Relaxed structures: HfTaGaC

In HfTaGaC, every Ta atom was replaced by Ti, Mo or W. Each began in the structure of HfTaGaC, and the atoms and the lattice relaxed within its symmetry.

HfTaGaC (P-3m1), relaxed in AM05 (VASP):
{"group": "P-3m1", "cell": {"a": 3.166, "c": 13.681}, "sites": [["C", "1a", 0, 0, 0], ["C", "1b", 0, 0, 0.5], ["Ga", "2d", "1/3", "2/3", 0.7442], ["Hf", "2d", "1/3", "2/3", 0.0922], ["Ta", "2d", "1/3", "2/3", 0.4134]]}

HfTiGaC (P-3m1), relaxed in AM05 (VASP):
{"group": "P-3m1", "cell": {"a": 3.154, "c": 13.611}, "sites": [["C", "1a", 0, 0, 0], ["C", "1b", 0, 0, 0.5], ["Ga", "2d", "1/3", "2/3", 0.739], ["Hf", "2d", "1/3", "2/3", 0.0927], ["Ti", "2d", "1/3", "2/3", 0.4189]]}

HfMoGaC (P-3m1), relaxed in PBEsol (our DFT code):
{"group": "P-3m1", "cell": {"a": 3.16, "c": 13.298}, "sites": [["C", "1a", 0, 0, 0], ["C", "1b", 0, 0, 0.5], ["Ga", "2d", "1/3", "2/3", 0.736], ["Hf", "2d", "1/3", "2/3", 0.0957], ["Mo", "2d", "1/3", "2/3", 0.4179]]}

HfMoGaC (P-3m1), relaxed in AM05 (VASP):
{"group": "P-3m1", "cell": {"a": 3.152, "c": 13.323}, "sites": [["C", "1a", 0, 0, 0], ["C", "1b", 0, 0, 0.5], ["Ga", "2d", "1/3", "2/3", 0.7362], ["Hf", "2d", "1/3", "2/3", 0.0952], ["Mo", "2d", "1/3", "2/3", 0.418]]}

HfWGaC (P-3m1), relaxed in PBEsol (our DFT code):
{"group": "P-3m1", "cell": {"a": 3.164, "c": 13.275}, "sites": [["C", "1a", 0, 0, 0], ["C", "1b", 0, 0, 0.5], ["Ga", "2d", "1/3", "2/3", 0.7369], ["Hf", "2d", "1/3", "2/3", 0.0957], ["W", "2d", "1/3", "2/3", 0.4173]]}

HfWGaC (P-3m1), relaxed in AM05 (VASP):
{"group": "P-3m1", "cell": {"a": 3.156, "c": 13.296}, "sites": [["C", "1a", 0, 0, 0], ["C", "1b", 0, 0, 0.5], ["Ga", "2d", "1/3", "2/3", 0.7371], ["Hf", "2d", "1/3", "2/3", 0.0953], ["W", "2d", "1/3", "2/3", 0.4173]]}
